Relaxed structures from a DFT study of interstitial O near the interface of amorphous Al2O3 on amorphous InGaZnO4

They can include metastable forms and reference structures, such as a clean host or a free molecule. Learned potentials proposed many of the starting structures, and made any amorphous part.

A periodic cell (Al52Ga20In20O159Zn20, charge +2), relaxed in r2SCAN:
271
Lattice="11 0 0 0 11 0 0 0 25.6374" pbc="T T T"
Ga 8.326 3.693 0.297
O 7.531 9.442 0.252
O 0.309 9.877 0.259
In 2.543 3.888 0.408
Zn 6.93 0.239 0.652
Zn 3.573 0.486 0.67
O 5.691 7.116 0.685
Ga 5.787 5.232 1.026
In 9.398 9.063 1
O 8.942 5.283 1.135
In 3.565 7.388 1.079
O 5.855 3.159 1.19
In 10.921 6.11 1.174
O 1.399 7.653 1.153
O 3.893 5.206 1.422
O 3.029 2.17 1.581
O 9.112 2.602 1.592
Zn 10.997 2.878 1.576
O 3.364 9.783 1.644
O 0.494 0.966 1.742
Zn 1.481 9.554 1.84
O 0.934 4.438 2.179
O 5.888 0.315 2.388
O 8.867 10.56 2.436
O 9.614 7.57 2.536
Ga 5.894 2.156 2.678
O 6.354 5.369 2.866
Ga 10.424 0.276 3.043
Zn 8.478 5.805 2.997
O 4.197 7.471 3.099
Ga 2.676 2.03 3.326
Zn 4.404 4.678 3.326
In 4.371 9.66 3.443
Zn 8.972 2.869 3.499
O 0.493 9.752 3.549
O 0.923 6.714 3.74
O 7.299 2.088 3.863
O 4.486 2.639 3.851
Ga 1 4.845 4.013
Ga 10.684 8.041 3.976
In 7.357 10.781 3.989
O 9.686 4.543 4.145
O 6.209 9.04 4.087
O 3.159 0.44 4.274
In 5.997 6.993 4.29
Zn 2.729 7.086 4.297
O 1.557 2.946 4.434
O 10.171 1.405 4.46
O 3.009 5.155 4.542
O 7.962 6.649 4.999
O 3.017 8.841 5.074
Zn 1.711 10.238 5.073
Ga 4.545 1.357 5.326
O 5.747 4.303 5.387
O 6.764 3.549 5.504
O 8.608 10.052 5.503
O 6.047 0.446 5.596
Zn 0.071 2.922 5.77
O 10.582 8.184 5.788
O 0.732 4.944 5.947
In 8.726 4.873 6.02
O 5.022 6.801 6.167
In 9.672 0.572 6.37
In 2.678 4.081 6.365
In 8.576 8.163 6.536
O 3.672 2.17 6.665
O 9.337 2.764 6.689
O 0.793 10.81 6.721
Zn 0.312 6.626 6.774
In 3.881 8.315 6.941
O 4.13 10.384 7.3
O 1.184 2.745 7.399
Zn 2.189 1.07 7.492
Zn 5.617 5.505 7.484
O 9.449 6.322 7.453
O 7.33 4.548 7.628
O 1.744 7.755 7.582
In 6.337 10.783 7.568
O 7.007 8.767 7.785
O 4.016 4.446 7.907
Ga 0.764 9.329 7.9
O 8.387 0.481 8.027
In 7.973 2.614 8.39
O 6.006 1.851 8.486
Ga 4.352 2.699 8.532
O 10.084 9.101 8.636
Zn 8.39 5.579 9.024
O 4.175 8.337 9.066
O 3.262 1.182 9.194
In 0.206 3.176 9.208
Ga 3.864 10.253 9.18
O 5.947 6.107 9.344
O 1.924 9.801 9.329
O 10.959 1.123 9.549
O 9.268 3.834 9.564
Zn 2.271 7.645 9.591
In 6.29 8.194 9.705
O 5.698 10.413 9.738
In 9.328 10.93 9.9
O 1.849 3.967 10.067
Ga 9.997 7.925 10.15
O 8.312 7.118 10.234
Zn 1.592 0.424 10.3
O 4.595 3.415 10.346
O 0.515 6.95 10.348
Zn 6.083 1.243 10.496
O 8.023 1.494 10.493
Ga 4.742 5.278 10.474
O 3.237 6.437 10.775
Ga 2.975 2.979 11.25
O 9.779 9.418 11.286
In 1.336 5.407 11.623
O 2.161 1.43 11.765
In 9.053 2.786 11.771
O 3.343 9.402 11.84
O 5.874 8.545 11.938
O 10.881 3.724 12.037
Zn 7.563 6.316 12.01
Ga 4.225 7.56 11.997
O 5.465 5.977 12.083
O 5.194 1.261 12.193
O 8.096 4.548 12.387
Zn 4.945 10.372 12.438
O 2.932 4.258 12.534
O 10.12 1.131 12.793
Ga 0.938 1.29 13.128
Ga 9.797 8.966 13.088
O 8.286 7.798 13.185
Ga 2.256 9.127 13.344
O 0.533 8.256 13.393
Zn 4.368 4.948 13.521
O 3.243 7.356 13.505
O 0.596 5.582 13.618
Ga 5.914 2.05 13.666
O 7.782 2.198 13.712
Al 10.948 3.986 13.813
Ga 6.684 8.476 13.776
O 1.488 10.757 13.946
O 5.877 3.845 14.012
Al 7.73 4.098 14.061
O 6.218 10.23 14.052
O 1.003 2.672 14.299
Al 0.63 6.961 14.637
O 9.486 9.942 14.584
In 9.275 1.061 14.802
O 9.454 3.866 14.792
O 7.454 5.619 15.024
O 3.11 9.252 15.09
O 5.735 7.652 15.217
Al 3.641 7.533 15.337
O 5.304 1.477 15.353
O 4.142 5.732 15.374
O 10.19 7.231 15.588
O 1.966 6.776 15.723
Al 1.952 10.448 15.693
Al 6.154 10.954 15.671
O 3.067 3.434 15.83
Al 5.839 5.733 15.865
Al 1.384 2.558 16.081
Al 2.462 5.074 16.125
Al 8.628 6.501 16.069
Al 9.834 8.976 16.051
O 7.805 0.299 16.212
O 2.239 1.036 16.285
O 10.528 1.89 16.368
Al 4.591 2.787 16.41
O 0.689 4.282 16.374
O 8.192 8.269 16.355
O 0.462 9.664 16.381
Al 9.851 3.588 16.654
O 5.755 4.121 16.774
O 5.517 9.778 16.802
Al 6.524 8.263 16.943
O 8.077 2.779 17.189
O 8.909 5.129 17.181
O 3.951 7.693 17.29
O 6.657 6.438 17.364
Al 7.294 4.275 17.623
O 2.714 10.183 17.667
Al 7.907 1.139 17.771
O 4.3 1.942 17.918
O 2.59 5.237 17.884
Al 4.18 9.334 17.858
Al 2.632 1.07 18.14
O 1.52 2.544 18.099
Al 0.967 9.58 18.097
Al 2.753 6.897 18.359
O 10.271 3.478 18.516
Al 1.127 4.325 18.501
O 1.382 7.953 18.581
O 10.181 9.079 18.568
O 6.491 0.539 18.651
Al 10.891 1.795 18.735
O 6.758 8.525 18.723
O 9.332 0.8 18.751
O 0.861 0.187 18.869
O 0.096 5.747 18.852
Al 7.204 6.8 19.143
Al 9.453 5.032 19.215
O 7.459 4.723 19.323
O 8.935 6.822 19.342
Al 10.691 7.426 19.278
Al 5.12 1.517 19.465
O 4.554 9.349 19.64
Al 9.482 10.289 19.663
Al 6.389 9.982 19.797
O 3.351 0.885 19.878
O 3.47 6.759 19.965
O 1.854 4.254 20.298
O 5.962 6.393 20.354
O 0.435 1.886 20.507
O 5.989 2.797 20.458
O 7.996 10.181 20.528
Al 0.97 0.168 20.749
Al 6.158 4.62 20.768
Al 4.851 7.764 20.754
O 5.576 0.351 20.888
O 9.771 4.695 20.945
O 2.083 9.743 20.87
Al 3.765 10.478 20.944
Al 2.945 5.457 21.027
O 0.115 7.45 21.008
O 10.442 10.334 21.104
Al 1.324 3.014 21.444
O 6.2 8.776 21.486
O 4.381 4.569 21.625
Al 6.599 1.648 21.81
Al 0.071 5.754 21.805
Al 1.682 8.139 21.77
O 3.623 8.213 22.034
Al 7.606 9.598 22.144
O 8.272 2.311 22.247
O 1.842 6.255 22.159
O 7.195 4.83 22.293
Al 8.873 4.153 22.373
O 2.702 2.438 22.49
O 1.003 0.418 22.572
O 0.461 3.966 22.625
O 3.882 10.913 22.761
Al 4.156 3.355 22.895
Al 10.619 10.193 22.885
O 7.01 0.081 23.036
O 9.064 9.04 23.014
O 5.619 2.379 23.133
O 9.81 5.894 23.114
Al 2.483 0.835 23.301
O 0.778 8.809 23.291
Al 4.148 7.86 23.647
Al 6.597 5.721 23.699
O 5.037 6.394 23.674
Al 5.36 10.781 23.736
Al 9.286 7.419 23.763
Al 8.695 1.658 23.858
O 10.003 0.486 24.219
O 9.319 3.499 24.208
O 7.591 7.119 24.227
Al 0.091 3.932 24.302
O 5.346 9.083 24.278
O 4.078 3.469 24.676
O 2.839 7.971 24.802
O 2.179 0.503 24.969
Al 5.718 2.599 25.017
Al 1.054 8.342 25.013
O 6.719 4.552 25.088
O 5.203 0.77 25.232
O 7.51 1.918 25.183
O 0.987 5.136 25.219
O 10.273 7.625 25.241
Al 6.541 8.168 25.215
O 0.617 2.563 25.309
Al 0.474 0.713 25.483

A periodic cell (Al52Ga20In20O159Zn20, charge +2), relaxed in r2SCAN:
271
Lattice="11 0 0 0 11 0 0 0 25.6374" pbc="T T T"
O 7.537 9.457 0.217
Ga 8.298 3.689 0.274
O 0.273 9.892 0.253
In 2.531 3.878 0.439
Zn 6.929 0.233 0.67
Zn 3.544 0.488 0.665
O 5.688 7.161 0.673
Ga 5.769 5.284 0.99
In 9.379 9.068 1.017
O 5.87 3.208 1.145
O 8.95 5.285 1.052
In 10.922 6.12 1.149
In 3.562 7.478 1.083
O 1.377 7.679 1.147
O 3.881 5.262 1.395
O 3.101 2.179 1.629
O 9.041 2.623 1.624
Zn 10.939 2.882 1.615
O 3.324 9.769 1.61
O 0.399 0.967 1.733
Zn 1.437 9.593 1.854
O 0.896 4.448 2.168
O 5.809 0.287 2.372
O 8.749 10.595 2.43
O 9.527 7.539 2.533
Ga 5.779 2.124 2.555
O 6.341 5.469 2.872
Zn 8.397 5.768 2.879
Ga 10.323 0.296 3.041
O 4.204 7.554 3.107
Zn 4.403 4.768 3.272
Ga 2.808 2.011 3.412
Zn 8.804 2.84 3.517
O 0.339 9.723 3.496
In 4.249 9.8 3.488
O 0.893 6.706 3.713
O 4.559 2.801 3.844
O 7.089 2.102 3.877
Ga 1.086 4.855 3.99
Ga 10.607 8 3.973
O 9.474 4.545 4.106
In 7.319 10.812 4.073
O 2.942 0.374 4.168
Zn 2.707 7.131 4.262
In 5.984 7.134 4.307
O 6.029 9.207 4.336
O 1.59 2.984 4.354
O 10.055 1.425 4.478
O 3.01 5.198 4.521
O 2.856 8.873 5.049
Zn 1.546 10.277 5.004
O 7.867 6.757 5.152
Ga 5.664 2.29 5.389
O 8.689 10.009 5.47
Zn 0.16 2.756 5.662
O 6.567 3.977 5.716
O 6.388 0.686 5.836
O 10.542 8.065 5.782
O 0.677 4.874 5.928
In 8.795 4.999 5.977
O 4.825 6.876 6.08
In 2.73 4.042 6.292
In 9.701 0.49 6.464
O 4.171 2.405 6.546
In 8.59 8.202 6.62
O 0.739 10.737 6.706
Zn 0.356 6.588 6.778
In 3.746 8.439 6.872
O 9.675 2.643 6.979
Zn 2.778 0.985 7.119
O 6.294 4.321 7.08
O 1.491 2.496 7.16
O 4.073 10.464 7.32
O 9.478 6.276 7.521
O 1.718 7.756 7.618
O 7.579 4.353 7.71
Zn 5.106 5.939 7.682
In 6.328 10.802 7.677
O 6.989 8.767 7.835
O 3.773 4.555 8.008
Ga 0.775 9.36 7.953
O 8.414 0.352 8.143
Ga 4.425 2.807 8.507
O 6.091 1.915 8.603
In 8.147 2.436 8.584
O 10.105 9.07 8.698
In 0.26 3.077 8.794
O 4.198 8.322 8.974
O 3.343 1.247 9.126
Zn 8.639 5.558 9.179
Ga 3.851 10.237 9.246
O 5.957 6.077 9.379
O 1.954 9.81 9.365
O 10.914 1.125 9.464
O 9.409 3.822 9.606
Zn 2.289 7.588 9.586
In 6.304 8.179 9.741
O 5.671 10.415 9.781
O 1.68 3.896 10.022
In 9.377 10.907 10.046
Zn 1.625 0.584 10.09
Ga 10.03 7.924 10.217
O 4.583 3.438 10.344
O 8.339 7.107 10.293
O 0.522 6.912 10.372
Zn 6.07 1.296 10.533
O 8.062 1.49 10.591
Ga 4.756 5.271 10.562
O 3.273 6.445 10.783
Ga 2.912 2.988 11.15
O 9.794 9.381 11.37
In 1.222 5.319 11.628
O 2.175 1.409 11.686
In 9.166 2.809 11.814
O 3.404 9.378 11.821
O 5.92 8.517 11.946
Ga 4.244 7.546 12.024
Zn 7.584 6.317 12.077
O 5.213 1.244 12.221
O 5.479 5.969 12.151
O 10.924 3.71 12.266
O 8.098 4.532 12.383
Zn 4.984 10.358 12.443
O 2.921 4.257 12.455
O 10.127 1.04 12.746
Ga 0.948 1.269 13.043
Ga 9.825 8.977 13.185
O 8.321 7.789 13.254
Ga 2.294 9.127 13.324
O 0.559 8.28 13.425
Zn 4.332 4.884 13.528
O 3.249 7.371 13.523
Ga 5.942 2.033 13.682
O 7.806 2.182 13.724
O 0.649 5.618 13.664
Ga 6.71 8.467 13.804
O 1.548 10.761 13.898
O 5.882 3.829 14.02
Al 0.064 4.014 14.073
Al 7.743 4.076 14.062
O 6.246 10.218 14.062
O 1.006 2.534 14.319
Al 0.663 7.001 14.674
O 9.513 9.949 14.681
In 9.316 1.066 14.806
O 9.431 3.818 14.835
O 7.471 5.609 15.023
O 3.163 9.271 15.089
O 5.742 7.634 15.225
Al 3.66 7.542 15.343
O 5.313 1.464 15.362
O 4.138 5.725 15.359
O 10.226 7.253 15.641
Al 1.986 10.463 15.639
Al 6.175 10.948 15.679
O 3.082 3.433 15.812
Al 5.841 5.723 15.842
O 1.992 6.81 15.77
Al 8.655 6.509 16.048
Al 1.419 2.538 16.073
O 0.668 4.282 16.075
Al 2.452 5.075 16.094
O 7.813 0.336 16.219
Al 9.861 8.988 16.181
O 2.273 1.024 16.299
Al 4.603 2.784 16.401
O 8.19 8.255 16.363
O 0.533 9.666 16.358
O 10.543 1.885 16.454
Al 9.822 3.585 16.664
O 5.757 4.12 16.763
O 5.543 9.765 16.803
Al 6.527 8.238 16.947
O 8.081 2.816 17.234
O 8.926 5.154 17.189
O 3.968 7.685 17.3
O 6.648 6.41 17.373
Al 7.285 4.327 17.623
O 2.761 10.194 17.704
Al 7.895 1.164 17.777
O 4.308 1.962 17.92
O 2.528 5.222 17.862
Al 4.21 9.326 17.863
Al 2.654 1.079 18.137
O 1.543 2.59 18.054
Al 1.029 9.602 18.066
Al 2.737 6.89 18.335
O 10.322 3.519 18.492
O 10.163 9.1 18.452
Al 10.889 1.795 18.639
Al 1.158 4.314 18.637
O 1.38 7.971 18.578
O 6.485 0.545 18.652
O 9.326 0.815 18.743
O 6.748 8.515 18.726
O 0.87 0.207 18.825
O 0.123 5.759 18.876
Al 9.461 5.058 19.2
Al 7.208 6.798 19.151
O 7.468 4.754 19.329
O 8.948 6.849 19.325
Al 10.699 7.446 19.255
Al 5.122 1.533 19.464
O 4.56 9.359 19.648
Al 9.48 10.292 19.621
Al 6.387 9.985 19.796
O 3.348 0.913 19.883
O 3.462 6.75 19.946
O 1.878 4.245 20.341
O 0.443 1.912 20.445
O 5.988 2.816 20.45
O 5.957 6.403 20.361
O 8.004 10.175 20.507
Al 0.972 0.195 20.707
Al 4.845 7.775 20.745
Al 6.159 4.633 20.771
O 5.576 0.367 20.887
O 9.773 4.715 20.929
O 2.084 9.767 20.854
Al 3.764 10.499 20.938
O 0.106 7.486 20.99
Al 2.951 5.479 21.052
O 10.456 10.331 21.052
Al 1.299 2.997 21.467
O 6.198 8.791 21.483
O 4.381 4.584 21.641
Al 6.596 1.667 21.802
Al 0.054 5.785 21.796
Al 1.671 8.168 21.759
O 3.609 8.216 22.019
Al 7.604 9.614 22.132
O 8.267 2.326 22.23
O 1.818 6.274 22.151
O 7.2 4.843 22.283
Al 8.883 4.168 22.367
O 0.986 0.459 22.53
O 2.687 2.45 22.503
O 0.424 3.961 22.626
Al 10.614 10.216 22.849
O 3.869 10.928 22.757
Al 4.14 3.367 22.902
O 7.01 0.101 23.025
O 9.069 9.064 22.989
O 5.606 2.389 23.123
O 9.797 5.92 23.097
Al 2.462 0.841 23.297
O 0.776 8.844 23.278
Al 4.133 7.886 23.64
Al 6.593 5.75 23.675
O 5.034 6.427 23.662
Al 5.354 10.81 23.729
Al 8.681 1.667 23.84
Al 9.28 7.445 23.753
O 9.997 0.505 24.19
O 9.31 3.505 24.198
O 7.582 7.151 24.195
Al 0.084 3.933 24.313
O 5.332 9.111 24.263
O 4.062 3.478 24.68
O 2.822 8.001 24.789
O 2.142 0.521 24.965
Al 5.705 2.612 24.997
Al 1.038 8.372 25.009
O 6.708 4.592 25.063
O 5.191 0.788 25.231
O 7.498 1.929 25.167
O 0.997 5.138 25.207
O 10.262 7.644 25.231
Al 6.533 8.194 25.186
O 0.592 2.576 25.341
Al 0.433 0.726 25.488

A periodic cell (Al52Ga20In20O159Zn20, charge +1, net moment 1 μB), relaxed in r2SCAN:
271
Lattice="11 0 0 0 11 0 0 0 25.6374" pbc="T T T"
O 7.568 9.431 0.219
Ga 8.317 3.687 0.312
O 0.308 9.874 0.264
In 2.561 3.87 0.462
Zn 6.931 0.202 0.633
Zn 3.584 0.45 0.689
O 5.684 7.134 0.651
Ga 5.797 5.265 1.016
In 9.413 9.046 1.034
O 8.959 5.279 1.103
In 3.576 7.44 1.108
O 1.394 7.653 1.15
O 5.899 3.166 1.159
In 10.933 6.103 1.179
O 3.914 5.224 1.436
O 3.092 2.15 1.611
O 9.083 2.613 1.629
Zn 10.975 2.864 1.635
O 3.362 9.714 1.607
O 0.442 0.951 1.752
Zn 1.478 9.567 1.866
O 0.927 4.434 2.184
O 5.798 0.218 2.302
O 8.838 10.549 2.443
Ga 5.857 2.043 2.549
O 9.586 7.52 2.546
O 6.388 5.443 2.852
Zn 8.444 5.755 2.974
Ga 10.39 0.272 3.079
O 4.234 7.516 3.131
Zn 4.498 4.704 3.334
Ga 2.806 1.957 3.391
Zn 8.835 2.824 3.538
O 0.409 9.701 3.516
In 4.317 9.744 3.489
O 0.945 6.697 3.716
O 7.204 1.901 3.804
O 4.589 2.68 3.811
Ga 1.19 4.85 3.994
Ga 10.657 7.984 3.99
O 2.973 0.308 4.118
In 7.383 10.735 4.052
O 9.461 4.501 4.207
O 6.134 9.117 4.217
Zn 2.743 7.131 4.298
O 1.648 2.968 4.371
In 6.002 7.058 4.382
O 10.137 1.423 4.497
O 3.072 5.196 4.526
Zn 1.628 10.213 5.031
O 7.945 6.739 5.124
O 2.963 8.834 5.131
Ga 5.475 2.086 5.403
O 6.592 3.682 5.462
O 5.682 4.676 5.455
O 8.735 10.035 5.512
Zn 0.158 2.868 5.665
O 6.249 0.517 5.76
O 10.619 8.113 5.795
O 0.79 4.9 5.924
In 8.675 4.92 6.085
In 2.79 4.058 6.327
O 5.023 6.918 6.263
In 9.734 0.56 6.468
O 4.049 2.298 6.556
In 8.638 8.201 6.626
O 0.805 10.775 6.714
Zn 0.356 6.578 6.776
O 9.59 2.776 6.911
In 3.801 8.353 7
Zn 2.641 0.94 7.181
O 1.441 2.563 7.205
O 4.044 10.428 7.38
Zn 5.633 5.557 7.52
O 9.512 6.312 7.513
O 1.727 7.747 7.649
O 7.378 4.553 7.728
In 6.311 10.808 7.685
O 7.049 8.819 7.872
Ga 0.773 9.35 7.926
O 3.997 4.512 7.966
O 8.376 0.5 8.078
In 8.022 2.632 8.491
Ga 4.374 2.753 8.544
O 6.037 1.908 8.559
O 10.073 9.101 8.63
In 0.214 3.131 8.823
Zn 8.479 5.563 9.082
O 4.167 8.366 9.12
O 3.287 1.237 9.155
Ga 3.827 10.259 9.294
O 10.884 1.148 9.422
O 5.916 6.129 9.38
O 1.899 9.817 9.38
O 9.384 3.843 9.622
Zn 2.236 7.65 9.641
In 6.282 8.191 9.731
O 5.67 10.452 9.811
O 1.693 3.924 10.011
In 9.303 10.963 9.955
Zn 1.556 0.579 10.108
Ga 9.973 7.94 10.147
O 8.302 7.112 10.26
O 4.545 3.435 10.371
O 0.477 6.963 10.391
Zn 6.069 1.319 10.539
O 8.022 1.553 10.542
Ga 4.694 5.293 10.467
O 3.193 6.428 10.797
Ga 2.879 2.998 11.181
O 9.734 9.423 11.291
In 1.211 5.348 11.61
O 2.135 1.411 11.69
In 9.153 2.852 11.746
O 3.376 9.397 11.825
Zn 7.54 6.314 12.017
Ga 4.212 7.544 12.002
O 5.885 8.521 11.96
O 5.427 5.966 12.099
O 5.189 1.257 12.228
O 10.92 3.718 12.238
O 8.083 4.547 12.382
Zn 4.982 10.364 12.421
O 2.863 4.243 12.505
O 10.1 1.082 12.738
Ga 0.918 1.275 13.05
Ga 9.792 8.985 13.094
O 8.297 7.792 13.213
Ga 2.273 9.146 13.324
O 0.532 8.297 13.399
Zn 4.324 4.9 13.487
O 3.229 7.387 13.516
O 0.619 5.623 13.647
Ga 5.915 2.051 13.685
O 7.774 2.196 13.729
Ga 6.689 8.468 13.783
O 1.514 10.77 13.918
O 5.863 3.85 14.029
Al 0.047 4.014 14.037
Al 7.734 4.08 14.052
O 6.234 10.221 14.065
O 0.995 2.548 14.319
Al 0.648 7.008 14.641
O 9.486 9.964 14.594
In 9.293 1.091 14.781
O 9.427 3.818 14.824
O 7.463 5.609 15.024
O 3.123 9.268 15.101
O 5.734 7.636 15.222
Al 3.638 7.54 15.334
O 5.308 1.471 15.373
O 4.122 5.728 15.35
O 10.201 7.256 15.597
Al 1.95 10.461 15.66
Al 6.171 10.953 15.677
O 3.069 3.432 15.826
Al 5.829 5.719 15.829
O 1.968 6.807 15.752
Al 8.641 6.51 16.049
Al 1.404 2.541 16.073
O 0.657 4.284 16.094
Al 2.437 5.076 16.088
Al 9.832 8.995 16.057
O 7.817 0.327 16.215
O 2.253 1.024 16.307
O 10.532 1.886 16.445
Al 4.593 2.787 16.412
O 8.188 8.271 16.355
O 0.471 9.679 16.374
Al 9.827 3.59 16.656
O 5.746 4.126 16.773
O 5.528 9.77 16.803
Al 6.518 8.243 16.938
O 8.076 2.814 17.226
O 8.928 5.156 17.185
O 3.959 7.682 17.295
O 6.657 6.415 17.362
Al 7.286 4.326 17.615
O 2.728 10.182 17.697
Al 7.902 1.161 17.773
O 4.3 1.957 17.929
O 2.522 5.225 17.859
Al 4.188 9.326 17.855
Al 2.637 1.074 18.144
O 1.534 2.59 18.064
Al 0.983 9.593 18.087
Al 2.736 6.889 18.339
O 10.314 3.519 18.496
O 6.489 0.543 18.647
Al 1.154 4.316 18.638
O 1.379 7.962 18.576
O 10.188 9.101 18.565
Al 10.887 1.8 18.659
O 6.749 8.514 18.72
O 0.868 0.213 18.841
O 9.324 0.822 18.758
O 0.12 5.757 18.894
Al 7.208 6.799 19.146
Al 9.46 5.053 19.212
O 7.471 4.746 19.324
O 8.944 6.84 19.339
Al 10.697 7.447 19.284
Al 5.125 1.526 19.467
O 4.553 9.352 19.641
Al 9.483 10.31 19.661
Al 6.386 9.98 19.793
O 3.342 0.904 19.887
O 3.465 6.744 19.948
O 1.883 4.241 20.344
O 5.959 6.394 20.354
O 0.447 1.916 20.462
O 6.005 2.803 20.454
O 7.996 10.18 20.517
Al 0.975 0.198 20.727
Al 4.848 7.766 20.745
Al 6.169 4.623 20.773
O 5.572 0.358 20.881
O 9.781 4.702 20.94
O 2.077 9.758 20.86
Al 3.761 10.489 20.938
O 0.113 7.475 21.015
Al 2.959 5.471 21.054
O 10.447 10.365 21.096
Al 1.315 2.996 21.479
O 6.201 8.779 21.474
O 4.39 4.57 21.631
Al 6.609 1.651 21.813
Al 0.065 5.773 21.81
Al 1.678 8.162 21.776
O 3.616 8.209 22.026
Al 7.607 9.6 22.137
O 8.284 2.315 22.25
O 1.832 6.264 22.16
O 7.211 4.833 22.287
Al 8.894 4.164 22.383
O 1.008 0.461 22.548
O 2.705 2.45 22.514
O 0.439 3.958 22.64
O 3.874 10.916 22.753
Al 4.159 3.369 22.912
Al 10.626 10.219 22.88
O 6.998 0.081 23.015
O 9.073 9.053 22.998
O 5.626 2.394 23.125
O 9.8 5.912 23.102
Al 2.483 0.841 23.315
O 0.789 8.841 23.293
O 5.042 6.396 23.631
Al 4.145 7.857 23.645
Al 6.604 5.73 23.688
Al 5.355 10.783 23.724
Al 9.288 7.436 23.763
Al 8.722 1.681 23.865
O 10.018 0.496 24.21
O 9.33 3.503 24.216
O 7.59 7.133 24.201
Al 0.108 3.915 24.332
O 5.348 9.086 24.261
O 4.085 3.476 24.688
O 2.838 7.963 24.794
O 2.176 0.501 24.978
Al 5.726 2.599 25.005
Al 1.059 8.351 25.022
O 6.727 4.574 25.078
O 5.199 0.775 25.208
O 7.519 1.909 25.172
O 1.012 5.122 25.228
O 10.278 7.629 25.235
Al 6.549 8.18 25.198
O 0.614 2.554 25.348
Al 0.471 0.709 25.514
